Relaxed surfaces of SnS2 (P21/c)

Miller indices refer to the conventional cell with roughly a = 7.1 Å, b = 17.2 Å, c = 11.5 Å, beta = 91.9°. A slab's termination, or an adsorbate's site, needn't be the most stable one. Unless it was free, the lattice is the bulk crystal's, which may come from another functional.

A (001) slab (32 S and 16 Sn atoms), relaxed in r2SCAN+rVV10:
48
Lattice="7.1897 0 0 0 17.3385 0 0 0 23.7452" pbc="T T F"
S 0.53 2.78 7.13
S 4.092 2.975 7.125
S 5.642 6.662 7.255
S 5.081 10.533 7.398
S 2.078 16.704 7.408
S 1.455 12.826 7.488
S 1.424 8.995 8.39
Sn 6.217 8.672 8.465
S 5.015 14.32 8.482
Sn 2.62 14.656 8.574
Sn 5.874 2.55 8.654
Sn 2.278 3.342 8.666
Sn 1.462 11.223 9.282
Sn 5.079 12.052 9.257
Sn 4.687 5.998 9.381
Sn 1.137 0.003 9.549
S 2.301 5.612 9.452
S 5.935 0.356 9.65
S 5.926 4.188 10.401
S 2.279 1.88 10.579
S 5.22 8.032 10.581
S 1.686 15.302 10.716
S 6.803 11.463 10.803
S 3.247 11.72 10.791
S 0.387 5.876 12.942
S 5.504 2.037 13.03
S 3.942 5.619 12.954
S 1.97 9.306 13.164
S 4.911 15.459 13.166
S 1.263 13.15 13.344
S 1.255 16.983 14.096
Sn 6.053 17.335 14.196
S 4.889 11.726 14.293
Sn 2.503 11.341 14.364
Sn 2.111 5.286 14.488
Sn 5.727 6.116 14.463
Sn 4.912 13.996 15.079
Sn 1.316 14.789 15.092
Sn 4.57 2.682 15.171
S 2.175 3.019 15.263
Sn 0.972 8.666 15.281
S 5.766 8.343 15.355
S 5.111 0.634 16.337
S 5.735 4.513 16.257
S 2.108 6.805 16.347
S 1.548 10.677 16.491
S 3.098 14.363 16.62
S 6.659 14.558 16.615

A (012) slab (64 S and 32 Sn atoms), relaxed in r2SCAN+rVV10 with the first 55 atoms held:
96
Lattice="7.1897 0 0 -0.3311 36.5141 0 0 0 29.7153" pbc="T T F"
Sn 4.683 21.369 11.916
Sn 2.228 18.658 12.13
S 2.286 21.053 12.074
S 2.144 14.482 12.235
Sn 5.851 17.838 12.359
S 5.211 23.676 12.436
S 4.962 31.495 12.57
S 2.451 0.296 12.899
S 2.394 4.22 12.905
S 1.271 33.331 12.993
Sn 6.057 33.629 12.958
Sn 4.518 36.463 12.96
S 6.079 1.995 13.368
S 5.913 19.967 13.462
S 1.277 29.431 13.522
S 1.442 10.889 13.616
Sn 2.672 12.936 14.025
Sn 1.133 15.769 14.026
S 5.918 16.068 13.991
S 5.127 8.664 14.079
S 5.069 12.588 14.085
S 2.228 17.903 14.414
S 1.978 25.722 14.549
Sn 1.339 31.561 14.625
S 5.046 34.917 14.75
S 4.904 28.345 14.91
Sn 4.962 30.741 14.854
S 5.636 4.902 15.117
Sn 2.507 28.03 15.068
S 0.364 22.456 15.27
S 3.88 22.211 15.362
S 1.437 7.44 15.51
Sn 5.127 10.629 15.466
Sn 6.222 7.179 15.66
Sn 1.505 9.834 15.77
S 1.719 14.262 15.817
S 6.661 31.862 16.113
S 4.045 1.321 16.23
S 3.145 31.611 16.184
S 0.529 1.07 16.302
S 5.471 18.67 16.597
Sn 5.685 23.098 16.645
Sn 0.967 25.753 16.755
Sn 2.062 22.303 16.949
S 5.753 25.492 16.904
S 6.826 10.477 17.145
S 3.31 10.721 17.053
Sn 4.683 4.903 17.347
S 1.554 28.03 17.298
S 2.286 4.587 17.505
Sn 2.228 2.191 17.561
S 1.813 34.53 17.665
Sn 5.851 1.372 17.789
S 5.211 7.21 17.866
S 2.062 24.268 18.336
S 5.971 11.317 7.054
S 0.22 12.752 7.42
S 1.734 9.331 7.899
S 2.269 5.624 9.125
Sn 1.422 11.415 9.071
Sn 5.188 10.773 9.321
Sn 2.742 7.945 9.587
S 5.098 8.38 9.587
S 0.678 2.323 9.849
S 5.781 21.34 9.786
S 4.21 2.134 9.906
S 3.405 12.159 10.196
Sn 6.83 23.453 10.556
S 6.962 11.363 10.82
S 4.034 17.749 10.813
S 0.519 17.559 10.859
Sn 6.005 3.012 11.202
S 5.478 35.145 11.165
Sn 1.269 5.689 11.331
Sn 2.408 2.252 11.507
S 6.061 5.406 11.456
S 1.744 8.004 11.8
S 2.131 20.335 18.35
Sn 6.753 17.541 18.392
Sn 4.552 19.983 18.376
S 5.672 22.1 18.822
S 5.859 3.493 18.935
S 1.125 30.932 18.96
S 5.481 28.735 19.278
Sn 0.758 35.8 19.44
S 5.549 36.097 19.387
Sn 2.277 32.972 19.467
S 4.619 32.534 19.732
S 2.196 1.412 19.832
S 5.333 18.579 20.152
S 6.925 27.741 20.372
Sn 4.707 30.419 20.898
Sn 0.94 29.769 21.048
S 1.276 34.286 21.244
S 2.927 29.719 22.38
S 6.476 30.768 22.485
